Relaxed structures: Nb3Au on amorphous SiO2

The learned potential PET-MAD made the oxide and the electrode by melting and quenching. DFT then relaxed the atoms toward forces of 0.1 eV/Å.

A periodic stack of oxide and electrode (Au17Nb51O68Si34), relaxed in r2SCAN:
170
Lattice="10.5 0 0 0 10.5 0 0 0 26.1671" pbc="T T T"
O 1.717 3.142 0.009
Si 2.297 7.26 0.089
O 1.888 5.692 0.258
O 6.481 7.863 0.29
O 8.948 8.896 0.342
O 8.338 3.294 0.386
Si 5.041 8.598 0.55
Si 2.944 2.514 0.836
O 6.494 1.517 1.08
Si 7.86 8.004 1.125
O 1.78 8.216 1.285
O 8.605 6.584 1.505
O 2.352 1.249 1.636
Si 7.879 2.231 1.555
O 9.021 1.098 1.845
O 3.589 3.544 1.914
O 4.85 8.771 2.155
O 7.412 8.569 2.584
O 0.07 9.449 2.69
Si 1.56 8.756 2.801
O 7.54 2.967 2.979
Si 9.819 0.354 3.073
Si 8.828 6.289 3.066
Si 2.08 1.052 3.222
Si 5.969 8.865 3.319
O 2.447 9.978 3.446
Si 3.669 3.518 3.532
O 0.525 1.329 3.563
O 9.831 5.065 3.606
O 2.032 7.455 3.688
O 7.413 6.076 3.854
O 2.932 2.156 4.048
O 2.95 4.889 4.013
O 9.685 7.371 4.008
O 6.196 10.298 3.997
O 5.186 3.419 4.052
O 8.814 0.146 4.297
Si 6.712 3.015 4.386
O 5.498 7.904 4.505
Si 2.528 6.287 4.698
Si 10.176 6.072 4.901
Si 7.385 0.195 5.047
O 6.954 1.727 5.326
Si 7.489 5.659 5.432
O 7.234 4.094 5.469
O 1.133 6.008 5.561
O 3.682 6.685 5.737
O 9.009 5.888 6.03
Si 5.072 7.533 6.044
O 6.415 6.462 6.361
O 7.508 9.811 6.372
Au 4.671 2.299 7.882
Au 3.108 4.647 7.87
Au 4.922 8.799 8.048
Au 10.221 1.241 8.29
Nb 7.909 9.334 8.277
Nb 0.306 3.973 8.405
Au 0.357 9.118 8.412
Nb 0.925 6.402 8.558
Nb 6.977 6.798 8.576
Nb 7.718 2.589 8.658
Nb 2.786 0.422 8.961
Nb 5.734 4.255 9.449
Nb 4.294 6.34 9.746
Nb 2.8 8.423 9.72
Nb 5.566 0.517 9.753
Nb 2.448 3.014 9.939
Nb 8.836 5.077 9.933
Nb 9.338 7.675 10.281
Nb 8.25 0.37 10.403
Nb 10.016 2.803 10.631
Nb 6.294 8.547 10.695
Nb 0.58 0.175 10.833
Nb 1.243 5.467 10.995
Nb 7.144 2.964 11.351
Nb 6.885 6.06 11.687
Nb 3.243 10.385 11.74
Nb 4.386 2.319 11.848
Nb 4.181 4.777 12.079
Nb 3.882 7.476 12.214
Au 1.171 8.225 12.165
Nb 6.096 0.259 12.573
Nb 1.617 2.781 12.595
Nb 8.868 9.249 12.704
Nb 9.073 1.444 13.078
Nb 9.46 4.044 13.131
Au 9.57 6.69 13.078
Nb 1.182 0.11 13.635
Au 6.447 8.157 13.64
Nb 1.702 5.616 13.673
Nb 6.501 3.03 13.865
Nb 4.026 1.191 14.498
Nb 3.844 9.14 14.47
Nb 4.498 6.295 14.616
Nb 3.699 3.691 14.673
Nb 7.317 5.604 14.841
Nb 6.96 0.098 15.072
Nb 0.834 2.632 15.201
Nb 0.944 8.028 15.167
Nb 9.742 0.09 15.434
Nb 10.085 5.31 15.517
Nb 8.705 7.973 15.7
Nb 8.569 2.802 15.993
Au 2.081 10.484 16.309
Nb 5.969 2.648 16.372
Nb 2.194 5.277 16.427
Nb 6.076 8.013 16.46
Au 3.187 7.806 16.89
Au 5.19 5.268 17.026
Au 4.914 10.486 17.023
Au 2.945 2.575 17.088
Nb 8.152 5.341 17.376
Nb 7.861 0.063 17.53
Au 10.432 1.378 17.817
Nb 0.14 9.151 17.809
Au 0.229 3.997 17.942
Nb 0.456 6.775 17.962
Au 8.161 7.833 18.437
Au 7.738 2.872 18.602
O 0.826 8.209 19.653
O 3.401 9.471 19.866
O 7.757 0.098 20.028
O 3.341 1.818 20.096
O 4.654 4.293 20.142
O 4.957 7.067 20.209
Si 8.192 8.946 20.482
Si 2.923 0.345 20.677
Si 4.554 8.604 20.65
O 1.322 0.103 20.773
O 5.841 2.033 20.805
Si 4.409 2.825 20.848
O 5.583 9.873 20.797
Si 6.592 0.625 21.049
Si 0.642 9.114 20.996
Si 4.912 5.645 21.059
O 9.577 9.312 21.263
O 7.256 8.345 21.72
O 6.24 5.291 21.991
O 3.644 5.673 22.094
O 3.996 8.322 22.148
O 3.617 0.373 22.168
O 3.866 3.126 22.36
O 1.237 8.514 22.388
O 7.379 0.799 22.471
Si 4.062 9.618 23.115
Si 3.616 4.495 23.223
Si 6.808 8.416 23.277
Si 6.285 5.464 23.647
O 5.63 9.546 23.595
O 6.151 7.055 23.811
Si 7.625 1.419 23.946
O 8.541 2.754 23.919
O 2.223 4.529 24.035
Si 1.422 8.857 23.956
O 8.202 8.601 24.058
O 4.924 4.734 24.189
O 2.862 9.599 24.208
O 7.591 4.997 24.515
O 0.137 9.66 24.534
O 6.179 1.649 24.634
O 1.54 7.528 24.849
O 8.434 0.47 24.972
Si 9.102 9.517 25.018
Si 8.698 3.908 25.064
O 10.227 4.511 25.117
Si 1.345 4.514 25.415
Si 5.487 1.177 26.022
O 4.12 2.026 26.026
O 3.89 7.617 26.132
O 5.101 10.102 26.115

A periodic stack of oxide and electrode (Au17Nb51O68Si34), relaxed in r2SCAN:
170
Lattice="10.5 0 0 0 10.5 0 0 0 27.1291" pbc="T T T"
O 4.553 0.957 0.123
O 3.515 4.554 0.658
O 6.17 9.487 0.889
Si 7.559 8.684 0.999
O 0.388 8.404 1.064
Si 1.413 7.159 1.203
O 8.711 9.757 1.323
Si 5.141 0.138 1.363
O 0.648 5.728 1.356
O 0.435 0.475 1.847
O 2.489 2.286 1.839
O 3.867 9.81 1.943
Si 10.171 9.555 1.973
Si 3.244 3.733 2.062
O 7.43 7.527 2.157
O 5.862 1.246 2.302
Si 1.087 1.794 2.532
O 0.151 3.154 2.477
O 2.34 7.634 2.464
Si 0.641 4.715 2.638
O 4.879 7.476 2.802
O 4.607 3.462 2.867
Si 3.626 8.511 2.881
O 2.232 4.595 3.01
Si 6.354 7.849 3.323
Si 5.449 2.232 3.524
O 9.93 9.04 3.501
O 10.188 5.538 3.612
O 6.509 9.478 3.665
O 1.357 1.275 4.052
O 6.665 2.91 4.337
O 3.538 9.156 4.363
O 4.535 1.287 4.487
O 6.585 7.484 4.912
Si 9.649 5.651 5.125
Si 9.739 8.862 5.104
O 8.126 5.077 5.176
Si 4.118 10.413 5.226
Si 6.725 9.112 5.272
O 9.816 7.264 5.492
Si 1.262 0.733 5.575
Si 7.543 3.572 5.553
O 8.884 2.646 5.713
O 8.274 9.39 5.715
O 0.344 9.878 5.75
O 0.107 4.617 5.95
O 5.47 9.852 6.017
O 2.783 0.33 6.084
O 0.747 1.961 6.482
Si 10.137 3.17 6.656
O 6.733 3.619 6.935
Au 4.076 3.53 7.819
Au 3.142 0.956 8.511
Au 10.397 6.8 8.618
Au 1.868 4.815 8.651
Au 9.442 3.927 8.78
Nb 8.764 9.055 8.799
Nb 6.72 3.707 8.946
Au 6.242 7.974 8.935
Au 6.242 0.233 9.354
Nb 4.599 5.777 9.556
Au 8.893 1.22 9.695
Nb 0.913 9.966 9.701
Nb 3.841 9.008 9.758
Nb 7.825 6.024 10.029
Nb 0.78 2.528 10.246
Nb 4.817 2.454 10.221
Nb 2.295 7.021 10.373
Nb 0.221 5.135 10.957
Nb 10.15 8.03 11.044
Nb 2.662 1.123 11.215
Nb 7.859 9.364 11.175
Au 2.857 4.213 11.294
Nb 8.795 3.61 11.674
Nb 5.365 7.65 11.744
Nb 5.848 4.709 11.756
Nb 6.993 1.725 11.931
Nb 10.304 0.611 12.086
Nb 4.956 10.469 12.152
Nb 2.358 8.916 12.254
Nb 8.385 6.63 12.602
Nb 4.174 2.662 13.106
Nb 3.447 6.16 13.212
Nb 0.769 6.367 13.219
Nb 1.115 2.813 13.377
Nb 10.134 9.123 13.746
Nb 7.31 9.454 13.728
Nb 2.621 0.377 14.033
Nb 6.979 3.735 14.039
Nb 6.13 6.643 14.15
Nb 8.91 1.596 14.161
Nb 4.432 8.778 14.346
Au 9.521 4.562 14.575
Nb 5.721 0.992 14.9
Nb 4.594 4.304 15.11
Nb 1.737 7.91 15.168
Nb 1.945 4.817 15.335
Nb 8.944 7.383 15.306
Nb 0.478 0.409 15.615
Nb 3.117 2.094 16.053
Nb 7.864 2.409 16.397
Nb 0.254 2.922 16.439
Nb 6.326 8.673 16.404
Nb 7.061 5.602 16.455
Nb 4.095 6.678 16.49
Nb 8.614 10.13 16.529
Nb 3.313 9.726 16.796
Nb 0.346 6.047 16.993
Nb 5.441 3.764 17.487
Au 5.601 0.932 17.611
Au 0.635 8.875 17.625
Nb 2.734 4.262 17.831
Au 8.855 4.386 18.063
Au 8.73 7.45 18.092
Au 1.639 1.06 18.17
Nb 4.54 8.614 18.614
Nb 6.057 6.671 18.672
Au 2.391 6.896 18.687
Au 7.185 9.549 18.998
O 1.308 3.925 19.833
O 3.475 2.795 20.699
O 6.991 6.226 20.792
O 5.895 1.485 20.904
Si 1.879 2.761 20.931
O 1.306 1.249 21.047
O 9.576 4.895 21.043
Si 0.699 4.849 21.119
O 0.996 8.986 21.115
Si 4.896 2.7 21.43
O 5.641 4.11 21.503
Si 8.509 6.024 21.521
O 1.213 6.325 21.561
O 9.326 7.406 21.642
Si 0.418 7.694 21.927
Si 1.137 10.397 21.942
Si 6.247 5.459 22.112
O 1.332 3.728 22.15
Si 5.812 0.804 22.405
O 5.064 9.871 22.508
O 7.72 5.406 22.846
O 10.246 10.437 22.809
O 4.741 1.992 22.903
O 2.447 10.248 22.886
O 5.121 6.158 22.996
O 7.178 0.897 23.255
O 0.518 8.091 23.524
Si 3.802 9.679 23.552
O 3.686 8.113 23.943
Si 10.076 9.338 24.028
O 8.626 8.646 24.23
O 0.819 2.235 24.318
Si 4.765 6.973 24.366
O 6.139 7.718 24.799
O 4.167 0.017 24.87
Si 7.273 1.103 24.879
O 8.737 1.712 25.253
O 5.981 1.968 25.35
Si 7.403 8.588 25.297
O 10.486 10.26 25.316
Si 10.338 1.402 25.377
O 3.268 2.384 25.53
O 4.155 5.94 25.467
O 7.048 10.147 25.539
Si 1.732 2.877 25.56
Si 4.495 1.357 25.717
O 1.878 4.49 25.748
Si 2.979 5.448 26.513
O 0.674 2.115 26.627
O 7.864 7.964 26.711
O 2.338 6.863 27.022

A periodic stack of oxide and electrode (Au17Nb51O68Si34), relaxed in r2SCAN:
170
Lattice="10.5 0 0 0 10.5 0 0 0 27.198" pbc="T T T"
O 2.847 6.485 0.042
Si 2.339 4.985 0.288
O 10.451 1.725 0.404
Si 0.878 9.183 0.446
Si 10.166 6.294 0.698
O 0.779 5.109 0.752
O 0.388 7.72 0.848
O 5.858 8.194 1.15
O 3.193 4.13 1.385
Si 3.312 2.496 1.452
O 0.817 10.152 1.737
Si 0.515 1.248 1.861
O 9.055 6.265 1.858
O 1.919 1.996 2.114
O 4.536 1.871 2.288
O 6.451 10.493 2.448
Si 6.218 8.869 2.566
O 9.911 1.557 3.005
O 7.598 8.159 3.121
Si 5.649 1.182 3.245
Si 8.702 6.958 3.277
O 4.835 8.655 3.423
O 6.527 2.426 3.818
O 10.137 7.329 4.017
O 8.056 5.771 4.153
O 2.59 10.326 4.243
Si 4.053 9.607 4.5
O 5.071 0.391 4.56
Si 9.776 2.063 4.553
O 9.788 3.696 4.552
O 3.142 2.233 5.062
O 4.195 4.724 5.091
O 1.685 5.679 5.131
Si 8.837 4.845 5.224
Si 2.144 0.974 5.347
O 0.586 1.434 5.264
O 8.371 1.663 5.348
Si 0.444 6.751 5.335
Si 7.012 2.643 5.372
O 3.813 8.684 5.789
Si 4.11 3.247 5.857
O 7.622 4.046 5.934
Si 2.986 5.328 6.055
O 9.789 5.847 6.099
O 1.157 8.003 6.083
O 5.576 2.601 6.204
O 2.399 0.396 6.82
Si 2.642 8.191 6.841
O 3.087 3.941 6.994
O 3.174 6.59 7.058
Au 10.033 0.207 8.539
Nb 2.38 10.322 8.72
Au 7.357 9.793 8.774
Au 1.877 2.944 9.17
Au 7.945 5.241 9.428
Nb 2.952 7.719 9.424
Au 0.964 5.566 9.503
Au 5.467 6.7 9.677
Au 5.616 3.717 9.822
Nb 0.496 8.606 10.142
Nb 4.856 9.535 10.095
Nb 6.423 1.28 10.653
Nb 3.722 1.509 10.692
Nb 7.901 7.786 10.674
Nb 0.883 1.169 10.907
Nb 8.872 0.216 11.005
Nb 3.314 4.599 11.046
Au 8.78 3.179 11.196
Nb 9.613 6.18 11.475
Nb 2.563 9.541 11.784
Nb 6.575 5.331 11.946
Au 1.958 6.858 12.007
Nb 0.74 4.216 12.164
Nb 4.86 7.529 12.295
Au 6.92 9.53 12.453
Nb 10.16 8.888 12.699
Nb 5.162 2.99 12.854
Nb 4.543 0.29 13.205
Nb 2.324 2.192 13.234
Nb 10.027 1.728 13.335
Nb 7.304 1.751 13.301
Nb 3.401 4.974 13.625
Nb 8.608 4.542 13.705
Nb 8.122 7.348 13.809
Nb 0.49 6.342 14.296
Nb 1.505 10.217 14.256
Nb 3.009 7.764 14.521
Nb 8.584 10.31 14.755
Nb 5.895 6.296 14.872
Nb 5.582 9.072 14.863
Nb 0.67 3.877 15.292
Nb 6.016 3.817 15.51
Nb 3.354 2.459 15.622
Au 8.559 2.613 15.8
Nb 10.281 8.669 15.881
Nb 6.038 1.194 16.029
Nb 0.578 1.3 16.135
Nb 3.511 5.372 16.22
Nb 8.942 5.601 16.4
Nb 3.167 10.07 16.371
Nb 7.443 8.29 16.538
Nb 4.519 7.818 17.163
Nb 1.4 7.081 17.297
Nb 8.57 0.207 17.619
Nb 6.301 5.777 17.67
Nb 1.653 4.093 17.841
Nb 4.37 3.236 18.051
Nb 5.269 10.495 18.144
Nb 9.908 2.512 18.247
Au 2.325 1.385 18.326
Nb 6.924 2.685 18.254
Nb 9.611 7.421 18.463
Nb 0.463 9.768 18.552
Au 3.469 5.955 19.017
Au 8.555 4.837 19.105
Au 6.878 8.263 19.128
Au 2.959 8.854 19.121
O 5.792 1.522 19.732
Si 8.98 0.602 20.095
Au 5.804 4.706 20.088
O 9.857 2.096 20.447
O 10.226 9.991 20.716
O 10.418 7.233 20.889
Si 6.199 0.973 21.215
O 0.487 4.467 21.154
O 7.807 0.697 21.263
O 5.358 10.08 21.427
Si 10.208 3.095 21.666
Si 10.207 8.686 21.704
Si 0.481 5.96 21.818
O 8.717 8.646 22.289
O 1.935 6.402 22.387
O 5.789 1.936 22.482
O 8.899 3.606 22.516
O 0.623 2.262 22.718
O 3.598 8.443 22.685
O 0.922 8.755 22.781
Si 4.921 9.351 22.819
O 9.949 5.92 23.07
Si 2.201 7.803 23.191
O 6.207 8.446 23.258
Si 7.775 8.75 23.586
Si 9.25 4.621 23.754
O 4.591 0.064 23.861
Si 5.206 1.579 23.966
O 7.882 10.236 24.203
Si 0.452 2.376 24.33
O 4.173 2.69 24.517
O 10.386 3.872 24.648
O 7.986 5.112 24.623
O 8.374 7.719 24.652
O 2.229 7.556 24.792
O 9.892 1.35 24.948
O 1.808 1.972 25.065
O 6.305 1.521 25.152
Si 7.192 0.253 25.584
Si 8.106 6.436 25.573
Si 3.068 2.735 25.7
O 4.52 7.932 25.973
O 2.58 4.234 26.059
Si 2.962 7.741 26.235
O 6.454 9.477 26.193
O 6.778 6.752 26.417
Si 9.774 0.802 26.458
O 9.397 6.185 26.489
O 10.401 9.812 26.516
O 8.195 0.743 26.738
Si 5.912 8.084 26.754
O 2.359 9.034 27.004
O 3.495 2.01 27.092

A periodic stack of oxide and electrode (Au17Nb51O68Si34), relaxed in r2SCAN:
170
Lattice="10.5 0 0 0 10.5 0 0 0 26.3119" pbc="T T T"
Si 1.53 2.6 0.011
Si 7.401 4.322 0.212
O 3.581 9.043 0.284
O 6.132 5.298 0.377
O 0.032 2.939 0.559
O 7.094 2.917 0.95
O 8.725 4.917 0.912
Si 4.651 5.689 0.884
O 8.896 9.579 1.044
O 0.777 5.362 1.236
O 2.506 2.531 1.266
Si 10.105 4.254 1.404
O 4.634 7.084 1.719
Si 3.505 8.251 1.715
O 4.059 4.54 1.841
O 2.042 7.593 1.862
O 4.927 2.038 2.05
O 9.899 7.364 2.18
Si 3.665 3.033 2.262
Si 0.846 6.619 2.261
Si 6.446 2.486 2.363
Si 9.369 8.874 2.412
O 3.717 9.262 2.937
O 7.392 1.36 3.042
O 9.984 3.928 2.997
O 0.152 9.573 3.094
O 8.086 9.032 3.415
O 6.312 3.714 3.453
O 1.038 5.937 3.737
O 7.391 6.566 3.734
O 1.358 1.249 3.778
O 3.189 3.041 3.811
Si 0.387 0.081 4.324
Si 0.138 4.687 4.281
Si 7.141 8.087 4.302
Si 4.311 9.54 4.41
O 4.789 0.584 4.478
Si 8.048 1.331 4.539
O 5.641 8.57 4.547
O 9.489 0.758 4.639
Si 2.06 2.346 4.748
Si 6.655 3.611 5.044
O 8.092 2.857 5.092
O 1.012 3.592 5.114
O 9.457 5.386 5.177
Si 7.992 6.046 5.179
O 7.098 0.509 5.555
O 3.271 9.36 5.618
O 6.862 5.042 5.74
O 0.858 9.946 5.729
Si 5.58 1.061 5.817
O 5.588 2.699 5.85
O 7.842 7.612 5.795
O 2.502 1.489 6.056
Si 2.257 10.342 6.596
O 5.023 0.409 7.129
Au 2.224 5.624 7.362
Au 5.09 7.045 7.516
Au 10.345 3.779 7.734
Nb 7.9 8.138 8.11
Au 8.885 1.14 8.359
Nb 10.279 9.134 8.645
Au 7.326 5.364 8.806
Nb 4.773 9.968 8.85
Nb 10.106 6.504 8.934
Au 3.509 2.198 9.03
Nb 4.344 4.95 9.169
Nb 2.958 7.48 9.185
Nb 6.226 2.689 9.335
Nb 2.153 10.041 9.463
Nb 0.872 1.93 9.579
Nb 1.367 4.892 9.911
Nb 7.143 10.134 9.856
Nb 8.915 3.408 10.042
Nb 6.012 7.369 10.124
Nb 9.909 0.315 11.037
Nb 8.764 8.163 11.039
Nb 4.689 0.978 11.247
Nb 6.168 4.285 11.326
Nb 1.165 7.854 11.288
Nb 9.108 5.606 11.373
Nb 3.256 3.522 11.464
Nb 4.147 8.893 11.618
Au 7.527 1.745 11.794
Nb 3.762 6.259 11.813
Nb 0.091 2.882 12.103
Nb 2.042 0.327 12.499
Au 1.263 5.328 12.648
Nb 6.804 9.543 12.613
Nb 6.763 6.621 12.808
Au 9.938 9.371 13.271
Nb 7.911 3.949 13.585
Nb 5.335 2.123 13.765
Nb 2.474 2.76 13.911
Nb 1.994 8.103 13.93
Nb 9.675 6.694 13.992
Nb 4.875 4.663 14.067
Nb 4.733 10.03 14.336
Nb 7.848 0.952 14.479
Au 0.107 1.364 14.484
Nb 4.907 7.413 14.451
Nb 10.239 4.18 14.843
Nb 7.643 8.742 15.149
Nb 2.236 5.607 15.154
Nb 7.513 6.055 15.66
Nb 2.679 0.464 15.816
Nb 0.093 9.494 15.906
Nb 6.68 3.303 16.091
Nb 3.734 3.031 16.327
Nb 2.844 8.254 16.377
Nb 5.793 0.787 16.65
Nb 0.12 6.753 16.585
Au 4.754 5.711 16.662
Nb 8.645 0.97 16.95
Nb 5.808 8.456 16.986
Nb 0.608 1.934 17.121
Au 9.062 4.07 17.307
Au 1.554 4.439 17.613
Au 8.677 8.481 17.686
Nb 0.98 9.89 18.288
Nb 2.765 1.631 18.497
Au 3.896 9.742 18.458
Au 1.896 7.134 18.676
Au 6.776 10.197 18.933
O 5.056 4.684 19.435
O 2.781 2.834 20.349
O 7.612 3.757 20.346
O 10.413 3.912 20.513
Si 3.877 4.149 20.48
Si 6.226 4.577 20.644
O 2.562 5.109 20.789
O 0.093 9.71 20.85
Si 1.492 3.842 20.946
O 9.244 1.617 20.966
Si 9 3.23 21.053
O 6.563 6.053 21.216
O 8.66 7.602 21.182
O 5.057 3.87 21.615
Si 9.959 0.459 21.819
Si 9.765 8.592 21.798
Si 7.506 6.961 22.155
O 1.395 3.441 22.514
O 8.736 3.519 22.614
O 9.003 9.853 22.571
O 0.17 7.724 22.83
O 6.773 8.183 22.928
O 0.459 1.019 22.969
O 8.198 6.03 23.273
O 2.407 5.506 23.56
Si 8.762 4.612 23.794
Si 1.347 4.325 23.86
O 10.321 4.782 24.193
O 3.417 7.817 24.188
O 5.001 9.867 24.234
Si 6.389 8.956 24.299
Si 0.428 8.065 24.412
O 1.245 9.46 24.408
Si 0.657 0.45 24.494
Si 2.73 6.496 24.779
O 7.797 4.091 24.972
O 7.467 9.845 25.063
O 1.935 3.691 25.21
O 9.524 8.275 25.175
Si 4.296 8.728 25.184
O 9.74 0.44 25.263
O 1.255 6.984 25.265
O 5.727 7.912 25.39
O 1.645 1.246 25.461
Si 8.895 9.66 25.75
O 3.635 5.871 25.943

A periodic stack of oxide and electrode (Au17Nb51O68Si34), relaxed in r2SCAN:
170
Lattice="10.5 0 0 0 10.5 0 0 0 26.8652" pbc="T T T"
O 6.256 4.67 0.028
Si 1.228 6.296 0.011
O 1.857 1.981 0.235
Si 0.958 3.353 0.323
O 1.543 4.819 0.615
O 5.18 8.198 0.583
O 7.561 10.136 0.582
O 1.41 9.893 0.748
O 0.796 7.321 1.182
O 10.332 3.204 1.491
Si 6.242 5.374 1.464
O 7.495 6.481 1.552
O 4.773 5.985 1.793
Si 1.534 8.632 1.778
Si 4.548 7.602 1.938
O 3.048 8.167 2.107
Si 7.947 10.474 2.104
O 9.536 0.284 2.15
O 7.12 1.324 2.604
O 6.878 4.565 2.777
Si 10.283 3.806 2.992
O 9.527 5.248 3.043
Si 8.005 5.787 2.969
O 0.789 9.089 3.149
O 7.69 9.224 3.113
O 5.363 8.045 3.259
Si 0.091 0.037 3.357
O 1.282 1.151 3.372
O 1.3 3.779 3.636
O 9.463 2.782 3.905
Si 6.776 8.223 4.022
Si 6.579 1.581 4.102
O 7.652 6.841 4.143
Si 1.585 2.367 4.412
O 6.023 0.127 4.516
O 9.754 0.234 4.739
O 5.403 2.538 4.686
O 3.018 2.164 5.032
Si 9.479 1.791 5.234
O 7.742 1.931 5.187
O 6.411 8.552 5.618
O 0.591 2.219 5.698
Si 4.367 2.007 5.837
Si 6.008 10.073 6.054
O 4.592 0.421 6.461
Au 5.578 5.709 6.673
Au 0.208 7.193 6.747
O 9.175 1.83 6.891
Au 2.61 5.578 6.922
O 7.125 0.284 7.011
Si 7.514 1.996 7.114
O 4.283 2.705 7.31
Au 8.197 5.301 7.42
Nb 0.421 2.288 8.055
Nb 0.248 4.857 8.207
Nb 6.052 3.559 8.39
Nb 0.814 9.479 8.357
Nb 4.393 1.029 8.742
Nb 8.923 7.96 8.747
Au 5.844 8.61 8.949
Nb 3.082 3.555 9.006
Au 4.275 6.234 9.009
Nb 6.916 0.624 9.378
Nb 1.549 6.563 9.479
Nb 8.439 3.382 9.762
Nb 6.922 5.94 9.766
Nb 9.607 0.888 9.909
Au 3.151 8.867 9.943
Nb 2.018 0.869 10.1
Nb 0.972 3.599 10.72
Nb 0.299 9.004 10.725
Nb 9.71 5.979 10.94
Nb 7.852 8.213 11.032
Nb 6.038 2.749 11.263
Nb 3.937 4.824 11.365
Nb 5.202 10.261 11.389
Au 5.076 7.425 11.54
Nb 3.383 2.048 11.859
Nb 7.949 0.54 12.147
Nb 1.86 6.946 12.06
Nb 9.213 3.247 12.364
Nb 7.02 5.351 12.358
Nb 0.463 1.281 12.68
Nb 2.348 10.007 12.883
Nb 10.011 8.901 13.202
Nb 1.708 4.301 13.344
Nb 9.511 6.13 13.544
Nb 7.119 8.397 13.54
Nb 4.198 6.06 13.85
Nb 5.492 0.84 13.87
Nb 4.804 3.542 13.972
Au 4.379 8.716 13.951
Nb 7.492 3.236 14.421
Nb 1.616 7.497 14.638
Nb 8.452 0.353 14.736
Nb 2.537 1.887 14.673
Nb 10.238 3.003 14.98
Nb 7.028 6.156 15.146
Nb 0.694 10.396 15.467
Nb 9.199 8.21 15.782
Nb 2.586 4.689 15.864
Au 10.399 5.591 16.097
Nb 6.173 9.357 16.129
Nb 3.33 10.119 16.122
Nb 6.12 1.898 16.302
Nb 4.431 7.185 16.333
Nb 5.479 4.529 16.658
Nb 8.882 1.717 16.99
Au 3.509 2.387 17.242
Au 1.674 8.072 17.244
Nb 0.661 3.045 17.441
Nb 8.173 4.334 17.366
Au 7.088 7.164 17.687
Au 8.229 9.704 17.973
Au 0.605 0.181 18.091
Au 5.14 0.185 18.267
Au 3.494 5.565 18.321
O 7.779 4.842 19.234
Si 0.476 4.509 19.531
O 1.295 5.971 19.77
O 1.433 3.11 19.871
O 9.855 4.398 20.745
Si 8.329 4.989 20.742
O 2.455 0.697 20.904
O 2.403 8.328 20.985
Si 1.544 2.072 21.133
Si 1.842 6.76 21.114
O 8.494 6.543 21.209
O 9.594 8.903 21.205
O 0.047 1.342 21.275
O 2.975 5.696 21.633
O 7.32 4.242 21.775
Si 2.321 9.792 21.769
Si 10.019 10.37 21.847
Si 9.554 7.462 22.012
O 0.55 6.831 22.071
O 2.215 3.104 22.284
O 8.604 0.197 22.539
O 4.752 3.855 22.494
Si 3.217 4.398 22.61
O 0.894 9.88 22.582
Si 6.323 3.619 22.882
O 3.391 9.96 22.974
O 6.7 2.028 23.051
Si 7.997 1.23 23.6
O 9.14 7.469 23.587
O 9.214 2.263 23.942
O 2.999 5.141 24.076
O 2.489 7.901 24.143
O 6.57 4.295 24.324
Si 2.912 9.472 24.45
Si 3.228 6.586 24.795
O 7.754 0.409 24.975
O 4.802 6.947 25.001
O 1.837 10.483 25.147
Si 9.253 7.112 25.167
O 6.669 8.656 25.388
Si 9.557 2.467 25.504
O 8.175 5.949 25.549
O 4.17 9.476 25.453
O 0.287 3.487 25.713
Si 7.36 4.555 25.7
O 0.165 6.465 25.666
Si 5.195 8.289 25.844
O 9.107 8.579 25.9
Si 7.839 9.607 25.945
O 8.257 3.246 26.113
O 10.135 1.057 26.18
O 2.693 6.651 26.317
Si 1.191 0.578 26.521
